Relaxed structures: amorphous Hf53Y47 oxynitride with 10% N

A learned potential made each cell by melting and quenching, and DFT then relaxed it at 0 K.

A cell of the glass, with its volume free (Hf20N6O58Y18), relaxed in r2SCAN+rVV10:
102
Lattice="11.2551 0 0 0 11.2551 0 0 0 11.2551" pbc="T T T"
Hf 9.044 5.611 0.043
Y 3.433 3.009 0.182
N 6.912 9.951 0.481
Y 1.731 11.214 0.767
Y 10.371 8.278 0.933
Y 5.318 0.189 1.011
O 8.888 3.74 1.026
Hf 3.007 8.004 1.04
O 5.025 4.185 1.156
O 2.137 6.082 1.187
Y 8.758 0.156 1.383
O 3.448 9.915 1.403
O 7.145 1.634 1.479
O 6.509 6.209 1.641
O 2.283 2 1.675
Hf 6.248 8.336 1.708
N 10.528 1.689 1.758
O 9.886 6.284 1.815
O 1.16 8.388 1.983
O 9.682 9.704 2.359
O 4.403 7.56 2.469
Hf 5.356 5.108 2.933
O 5.718 10.026 2.926
Hf 0.804 1.912 3.003
O 7.658 8.045 3.032
O 1.375 11.223 3.048
Y 8.433 2.942 3.074
Y 1.311 6.028 3.136
O 0.799 3.905 3.452
O 3.436 4.891 3.503
Y 0.144 9.629 3.733
O 8.397 0.774 3.785
O 6.418 3.613 3.759
Y 9.063 6.599 3.96
Y 3.906 9.238 4.109
Y 7.527 9.825 4.263
O 11.093 7.401 4.369
N 9.374 4.502 4.62
O 2.693 7.35 4.641
O 5.48 5.962 4.842
O 10.971 1.865 4.876
O 9.855 10.143 5.241
Hf 11.113 3.92 5.285
Hf 3.511 5.588 5.375
O 5.67 8.743 5.435
O 1.422 9.476 5.494
Hf 9.332 0.823 5.591
O 1.366 5.436 5.64
O 8.105 7.637 5.751
O 3.911 10.61 5.81
Y 6.142 3.298 5.966
Hf 1.07 7.505 6.072
O 8.156 2.373 6.356
N 7.529 10.806 6.351
Hf 6.324 6.963 6.542
O 4.066 3.983 6.551
O 7.085 5.1 6.912
Hf 5.654 10.184 6.943
Y 9.116 9.081 7.025
O 4.146 6.61 7.066
Hf 2.285 10.42 7.105
O 5.674 1.353 7.176
O 10.9 3.526 7.26
O 10.754 7.584 7.332
O 9.6 0.607 7.692
O 2.305 1.077 7.667
O 2.139 8.296 7.678
Y 8.843 4.131 7.83
Hf 7.56 1.01 8.024
N 6.349 8.418 8.096
O 0.462 10.322 8.194
Hf 3.878 4.856 8.418
O 3.943 10.125 8.353
Y 1.291 2.801 8.522
O 1.912 5.3 8.568
Y 4.317 1.037 8.948
O 7.415 2.833 8.855
Y 4.094 7.977 8.895
O 6.465 10.921 9.045
O 3.426 3.024 9.142
O 5.43 5.939 9.07
Y 0.476 8.369 9.155
O 9.129 9.525 9.24
Hf 10.396 0.002 9.48
O 9.79 4.267 9.925
Hf 7.289 9.081 9.905
O 0.481 1.396 10.085
O 2.309 7.778 10.359
N 9.007 1.293 10.519
O 3.589 5.184 10.536
Hf 1.519 5.663 10.567
O 10.953 6.688 10.57
O 5.514 2.01 10.727
O 7.245 4.785 10.656
O 3.43 0.663 10.929
Hf 7.358 2.725 10.937
O 1.098 3.747 10.881
O 8.181 7.467 10.941
O 11.245 9.959 10.918
Hf 5.533 5.722 11.085
O 5.012 7.771 11.118
Hf 10.509 2.678 11.225

A cell of the glass, with its volume free (Hf20N7O55Y17), relaxed in r2SCAN+rVV10:
99
Lattice="11.0967 0 0 0 11.0967 0 0 0 11.0967" pbc="T T T"
O 9.594 6.525 0.104
O 0.578 9.496 0.164
O 4.031 0.985 0.296
O 1.459 6.44 0.283
O 6.939 6.952 0.619
Hf 1.993 10.916 0.676
O 8.257 1.819 0.775
O 6.427 10.434 1.119
Hf 8.363 10.796 1.077
Y 0.133 7.731 1.397
Y 5.286 8.35 1.386
O 3.194 9.35 1.408
Y 10.796 2.672 1.495
O 0.011 0.553 1.596
Y 2.549 5.112 1.584
Hf 8.286 5.822 1.616
O 4.526 6.265 1.64
O 6.625 4.533 2.052
O 9.275 9.351 2.248
Y 4.876 0.526 2.272
O 1.539 3.282 2.298
O 9.375 4.139 2.624
O 2.699 0.405 2.796
O 9.623 6.816 2.809
Y 7.66 2.692 2.908
O 1.198 6.248 3.041
O 8.662 0.641 3.104
O 0.875 9.177 3.068
O 7.002 6.992 3.202
O 4.865 9.604 3.261
Hf 10.64 10.668 3.333
O 5.631 2.13 3.429
Hf 5.585 5.551 3.4
Hf 2.834 9.481 3.461
O 3.687 4.868 3.724
Hf 8.668 8.246 4.048
Y 2.068 2.264 4.165
Y 10.371 5.315 4.316
O 7.177 9.465 4.411
Hf 2.273 6 4.641
O 0.401 0.848 4.663
O 3.397 7.761 4.688
O 6.295 4.652 5.024
N 9.706 9.866 5.013
Hf 7.921 0.133 5.095
O 7.924 2.262 5.07
N 1.266 4.255 5.132
O 3.157 10.247 5.328
Y 5.319 9.266 5.412
O 8.978 6.838 5.492
Y 5.663 2.546 5.709
O 5.974 0.311 5.795
O 3.48 1.992 5.832
O 0.919 7.044 5.816
O 9.725 4.342 6.215
O 5.964 7.401 6.459
Hf 10.743 11.086 6.525
Y 7.274 5.668 6.805
Y 2.351 8.466 6.783
Hf 8.84 2.642 6.922
Hf 3.298 0.359 7.009
N 8.703 0.557 6.959
Hf 0.666 3.903 7.005
N 10.943 2.071 7.239
Y 10.384 7.273 7.296
N 1.482 10.657 7.436
O 7.014 3.406 7.476
O 4.315 9.639 7.61
O 3.472 6.864 7.881
N 10.097 9.412 7.935
Hf 5.189 7.792 8.302
N 0.158 5.319 8.423
O 7.022 9.126 8.437
O 8.732 6.304 8.46
O 4.194 1.3 8.578
O 1.997 3.201 8.589
O 1.158 7.937 8.612
Hf 8.506 10.487 8.671
O 9.168 3.038 9.017
O 6.16 6.184 9.008
Hf 0.663 9.772 9.239
Hf 0.166 2.164 9.343
Y 2.052 5.974 9.382
O 10.391 0.42 9.586
O 7.085 0.678 9.616
Hf 9.736 5.025 9.761
Y 4.991 10.683 9.831
Y 7.858 7.692 9.95
O 2.603 10.381 9.929
Hf 3.433 2.512 10.02
Hf 7.451 2.565 10.113
O 5.552 3.065 10.328
O 5.141 8.496 10.266
O 8.68 9.624 10.617
O 10.909 3.667 10.748
O 3.412 4.495 10.672
O 1.635 1.7 10.754
O 7.93 4.514 10.9
Y 5.618 5.196 10.936

A cell of the glass, with its volume free (Hf20N6O58Y18), relaxed in r2SCAN+rVV10:
102
Lattice="11.0699 0 0 0 11.0699 0 0 0 11.0699" pbc="T T T"
O 1.19 2.25 0.134
Y 3.125 6.077 0.065
Y 10.863 8.481 0.303
O 3.287 0.5 0.578
Y 10.2 1.741 0.574
N 5.291 2.562 0.602
Hf 3.149 2.701 0.625
O 4.25 8.351 0.669
Y 8.041 10.143 0.764
O 7.783 5.425 1.159
O 4.98 5.66 1.188
Hf 6.975 3.519 1.296
O 10.6 6.469 1.319
O 2.616 4.411 1.549
O 1.417 9.568 1.483
N 6.036 10.745 1.513
O 6.902 8.055 1.762
O 10.409 3.545 2.144
O 8.066 2.094 2.215
O 9.414 9.216 2.215
Hf 5.285 9.112 2.312
O 2.535 6.734 2.382
Y 8.721 7.092 2.367
Y 1.978 0.478 2.548
O 10.774 0.818 2.579
Y 5.295 1.332 2.832
O 3.242 2.185 2.792
Y 0.806 5.109 2.782
Hf 4.207 5.02 2.93
Hf 2.05 8.474 3.121
N 5.912 3.797 3.174
N 3.677 10.046 3.297
Hf 9.624 2.3 3.626
O 0.16 7.979 3.722
Hf 10.248 10.156 3.746
O 4.819 6.398 4.241
O 6.008 8.96 4.344
O 1.14 10.373 4.254
O 8.975 0.498 4.449
O 2.659 4.639 4.364
O 8.25 6.914 4.411
O 10.687 5.488 4.589
O 6.194 1.541 4.845
O 0.239 2.668 4.891
Hf 6.567 3.525 5.021
O 8.619 3.504 5.001
O 2.73 8.301 4.997
Hf 6.429 7.171 5.302
Hf 4.267 9.688 5.405
Hf 9.987 7.257 5.498
Y 2.459 2.683 5.669
N 10.033 9.334 5.662
Y 2.938 6.301 5.847
N 3.54 0.511 6.002
Hf 1.089 9.386 6.036
Hf 10.558 4.15 6.114
O 6.483 5.264 6.111
Y 8.037 10.558 6.205
O 4.725 3.257 6.373
O 0.863 7.409 6.384
O 4.932 7.745 6.576
O 5.861 10.328 6.617
Hf 5.382 1.23 6.747
O 1.302 4.407 6.934
O 7.878 7.644 6.89
O 9.965 5.965 7.079
O 7.429 1.401 7.259
O 2.941 9.281 7.269
O 0.768 10.864 7.321
Y 7.975 5.207 7.683
O 2.126 2.04 7.768
O 9.485 3.519 7.787
O 3.004 6.49 8.011
Hf 2.801 0.148 8.073
O 8.788 10.194 8.251
Y 0.847 6.735 8.467
Hf 4.445 8.027 8.466
O 4.553 1.426 8.612
Y 4.66 4.055 8.568
O 6.78 3.645 8.758
Hf 8.354 8.275 8.814
Hf 8.241 2.18 8.94
Hf 10.652 10.655 8.989
Y 0.958 3.175 9.104
O 10.548 8.449 9.078
O 6.368 8.407 9.238
O 10.27 1.569 9.283
O 4.106 9.94 9.416
O 4.885 6.231 9.547
O 8.238 6.235 9.496
O 1.54 10.585 9.688
O 0.395 5.156 9.852
O 3.063 3.897 10.008
O 7.586 0.742 10.25
O 1.882 7.839 10.376
Y 5.435 0.587 10.528
O 8.622 3.209 10.819
Y 9.584 5.153 10.916
O 8.602 8.257 10.891
Y 6.443 6.874 11.019
Hf 2.817 9.639 10.975
O 10.15 10.603 11.003

A cell of the glass, with its volume free (Hf20N6O58Y18), relaxed in r2SCAN+rVV10:
102
Lattice="10.9906 0 0 0 10.9906 0 0 0 10.9906" pbc="T T T"
Y 6.146 1.221 0.008
Hf 9.677 1.356 0.009
Hf 10.921 6.34 0.083
O 2.813 8.315 0.128
Hf 4.978 8.979 0.087
Hf 7.919 7.418 0.247
O 1.596 5.344 0.532
O 8.261 2.668 0.802
N 0.42 8.095 1.026
O 4.383 5.168 1.249
N 9.259 5.866 1.186
O 6.095 7.468 1.209
O 6.095 10.334 1.415
O 10.762 2.037 1.607
O 2.241 2.866 1.704
O 1.837 10.843 1.733
O 8.756 8.509 1.76
N 8.613 0.304 1.93
O 4.142 9.026 1.984
Y 10.478 10.109 2.019
O 5.701 2.038 2.051
Hf 2.16 8.575 2.187
Hf 2.306 4.823 2.348
Y 9.823 3.96 2.389
Hf 5.403 3.993 2.567
O 7.499 4.048 2.738
O 2.95 6.807 2.727
Hf 4.972 7.201 2.839
Hf 7.641 1.823 2.857
Hf 7.45 9.771 2.899
Hf 1.375 1.535 2.983
Hf 9.927 7.149 3.013
N 0.455 5.388 3.249
Y 4.532 10.901 3.184
O 0.424 8.463 3.486
O 3.728 4.182 3.679
O 5.955 5.713 3.788
O 0.025 0.228 3.928
O 3.081 1.342 3.966
N 5.87 8.67 3.986
N 6.804 0.424 4.129
O 9.058 2.768 4.121
O 2.88 9.359 4.139
O 8.822 8.64 4.173
O 8.969 5.868 4.386
O 6.059 3.149 4.533
O 0.794 2.858 4.57
Hf 7.717 4.286 4.903
Hf 0.632 4.96 5.323
Y 7.45 7.571 5.434
Y 10.179 1.47 5.549
O 3.968 6.898 5.492
Hf 4.421 8.854 5.524
Y 1.104 9.208 5.452
Y 4.667 4.834 5.605
Hf 5.993 1.419 5.802
O 4.492 10.988 5.799
Y 2.538 2.055 6.012
O 2.386 4.619 6.135
O 0.757 6.944 6.115
O 1.207 0.184 6.319
O 6.83 5.494 6.316
O 7.847 2.557 6.352
O 4.59 2.778 6.544
O 5.859 8.619 6.884
O 10.463 4.712 6.954
O 2.891 8.899 6.978
O 0.501 2.315 7.22
Y 2.684 6.697 7.319
O 8.421 7.817 7.426
O 9.538 0.478 7.604
O 6.295 0.659 7.69
Y 10.278 6.815 7.883
Y 4.104 10.49 8.128
Hf 0.67 0.396 8.227
O 2.943 1.412 8.203
Hf 7.921 1.772 8.23
O 4.445 5.48 8.154
O 0.033 9.299 8.172
Y 6.208 6.974 8.312
Y 4.318 3.271 8.685
Hf 0.354 3.623 8.702
Y 8.79 9.604 8.88
O 2.206 4.265 9.069
O 1.292 7.033 9.221
O 9.41 2.734 9.314
O 6.669 2.998 9.276
O 4.512 7.819 9.416
O 10.211 5.162 9.52
O 2.051 10.455 9.478
O 8.03 0.527 9.912
O 0.607 1.835 9.86
O 7.115 6.016 10.017
O 9.655 7.758 9.978
O 6.991 8.762 10.004
Hf 0.964 8.901 10.101
Y 8.208 4.275 10.332
O 4.599 10.761 10.254
Y 3.308 6.075 10.363
O 4.325 2.418 10.633
O 10.488 10.463 10.613
Y 2.551 1.292 10.851

A cell of the glass, with its volume free (Hf20N7O55Y17), relaxed in r2SCAN+rVV10:
99
Lattice="10.9549 0 0 0 10.9549 0 0 0 10.9549" pbc="T T T"
O 5.737 0.601 0.306
O 6.878 6.404 0.318
O 1.306 3.224 0.396
Hf 0.501 7.662 0.495
Hf 2.896 9.868 0.546
Y 9.784 10.557 0.707
Hf 4.487 2.001 0.89
N 4.729 8.879 0.937
N 2.694 0.927 0.966
Y 8.268 2.873 1.199
O 6.073 3.408 1.17
O 4.336 5.677 1.432
O 1.198 9.395 1.522
Hf 6.412 10.213 1.678
O 9.865 8.427 1.839
Y 2.22 5.052 1.851
O 8.945 4.89 1.991
Y 8.28 6.971 1.967
O 10.567 1.205 2.085
O 8.155 0.136 2.224
Hf 1.459 2.006 2.284
O 0.882 6.683 2.256
O 3.566 2.896 2.572
Y 4.653 7.457 2.896
O 5.143 0.167 3.05
O 6.764 8.674 2.985
O 0.937 3.779 3.058
Y 5.306 4.313 3.121
O 8.275 2.58 3.428
O 6.601 6.14 3.439
Y 0.554 8.399 3.534
O 2.85 8.608 3.645
Hf 9.431 0.774 3.773
Y 9.98 4.292 3.962
O 3.65 5.593 3.954
O 1.946 1.165 4.092
O 5.638 2.461 4.321
Hf 3.925 1.324 4.393
O 10.225 9.991 4.562
O 9.543 6.669 4.701
Y 6.225 9.946 4.819
O 10.287 2.211 4.885
Hf 7.554 6.645 5.108
O 5.13 8.062 5.185
N 7.942 0.408 5.311
Hf 7.386 2.395 5.29
O 8.087 4.496 5.347
O 1.302 7.431 5.572
Hf 3.168 8.621 5.603
N 4.143 10.654 5.741
O 3.242 2.931 5.811
O 0.487 4.695 5.814
Y 2.716 5.232 5.872
Y 1.024 2.163 6.226
N 7.527 8.504 6.214
Hf 9.164 9.974 6.321
O 6.424 5.936 6.616
Hf 10.715 6.471 6.591
O 5.928 3.286 6.691
O 3.762 7.061 6.845
O 10.763 0.361 7.138
O 8.365 2.532 7.256
Hf 5.753 7.641 7.32
Hf 7.518 4.334 7.376
O 10.186 8.416 7.482
O 2.525 9.206 7.487
Hf 4.226 2.91 7.722
O 2.688 1.443 7.842
Hf 3.951 10.73 7.854
O 3.482 4.709 8.048
O 9.144 5.553 7.952
O 0.939 6.087 8.107
O 5.357 1.16 8.151
O 8.557 10.432 8.307
O 0.681 2.885 8.541
O 5.422 9.346 8.62
Y 0.821 9.936 8.623
Y 9.745 1.755 8.801
Y 2.737 6.971 8.835
O 7.339 7.274 8.858
Hf 8.808 8.614 9.136
O 6.752 4.406 9.235
O 4.866 6.791 9.275
Y 6.845 0.307 9.441
O 2.905 10.761 9.645
Y 0.352 4.652 9.762
Hf 8.262 5.58 9.947
Hf 2.039 1.792 9.955
O 0.299 0.618 10.053
N 3.95 2.826 10.074
O 9.273 3.844 10.222
O 1.977 8.504 10.214
O 10.43 9.068 10.161
Hf 5.925 8.087 10.431
Y 4.991 4.849 10.456
O 8.502 1.255 10.563
O 9.809 6.667 10.558
O 1.731 6.012 10.783
N 7.563 9.344 10.792

A cell of the glass, with its volume free (Hf20N6O58Y18), relaxed in r2SCAN+rVV10:
102
Lattice="11.1246 0 0 0 11.1246 0 0 0 11.1246" pbc="T T T"
Y 10.006 10.901 0.02
Y 5.254 4.161 0.126
Y 4.701 9.302 0.15
O 8.765 9.222 0.361
O 3.559 0.021 0.533
O 0.787 0.86 0.646
O 6.557 1.388 0.622
O 1.438 3.369 0.686
O 10.769 6.501 0.763
O 2.707 8.478 1.045
O 3.979 2.759 1.237
Hf 8.002 2.782 1.204
O 9.79 3.887 1.198
O 0.149 9.354 1.187
O 9.423 1.276 1.578
O 4.317 5.565 1.839
Hf 0.096 2.357 1.944
O 6.788 4.318 1.859
O 8.372 6.805 1.934
O 5.457 8.168 1.982
Y 1.962 10.445 1.988
Hf 6.4 6.305 2.121
Y 5.1 1.178 2.397
Hf 10.101 5.558 2.523
Y 9.193 8.915 2.519
O 7.383 10.369 2.451
Y 2.914 4.011 2.74
O 7.115 2.133 2.918
Y 3.425 7.409 2.859
O 0.54 4.378 2.986
O 4.041 10.392 3.125
O 1.507 1.308 3.173
O 10.252 7.29 3.653
Hf 6.117 9.447 3.698
Y 8.387 0.718 3.804
O 1.793 8.675 3.825
O 10.273 2.11 3.865
O 4.417 2.774 3.871
O 8.92 4.834 4.039
N 6.361 6.06 4.144
O 10.405 10.387 4.193
Y 6.592 3.771 4.287
O 7.805 8.566 4.279
O 3.177 5.669 4.518
O 4.611 8.166 4.631
N 6.16 0.014 4.802
Hf 0.384 0.797 4.833
Y 8.304 6.734 5.215
Hf 0.265 8.048 5.201
Y 3.243 9.753 5.227
Y 10.377 3.786 5.331
O 1.464 3.39 5.375
O 7.886 2.22 5.467
Hf 4.97 6.374 5.646
Y 3.346 2.235 5.726
O 2.099 0.443 5.845
N 0.341 6.105 5.858
O 5.37 4.403 6.067
Hf 2.097 5.156 6.287
Hf 6.741 0.951 6.476
O 10.577 1.592 6.506
O 1.436 9.05 6.457
N 9.716 8.031 6.666
O 4.988 1.708 7.002
O 9.282 4.87 6.982
O 3.358 6.608 7.028
O 6.13 7.42 6.986
O 4.077 9.96 7.288
O 3.177 3.705 7.365
O 7.522 10.409 7.49
Hf 10.505 6.355 7.78
Hf 5.119 3.627 7.995
O 7.177 2.351 8.094
Hf 5.728 9.257 8.072
Y 1.975 10.21 8.138
O 6.85 4.913 8.166
Hf 9.147 9.167 8.197
Hf 10.722 1.363 8.449
O 1.188 5.588 8.369
Hf 8.484 3.886 8.699
O 10.68 10.455 8.721
O 1.53 1.167 8.894
O 7.623 8.096 9.043
O 10.431 3.181 9.138
Hf 6.13 6.52 9.125
Hf 3.058 6.656 9.075
N 4.503 5.206 9.362
O 10.425 7.876 9.381
N 4.706 8.021 9.397
O 9.446 5.509 9.507
O 1.997 8.538 9.475
O 8.855 0.983 9.669
O 4.924 2.404 9.717
O 5.836 10.558 9.683
Hf 6.726 1.239 9.805
O 7.48 3.408 10.463
Y 0.301 4.727 10.526
Y 2.73 1.796 10.749
O 1.984 6.185 10.779
Y 8.745 7.173 10.849
O 6.643 6.245 11.034
Hf 0.996 7.931 11.1
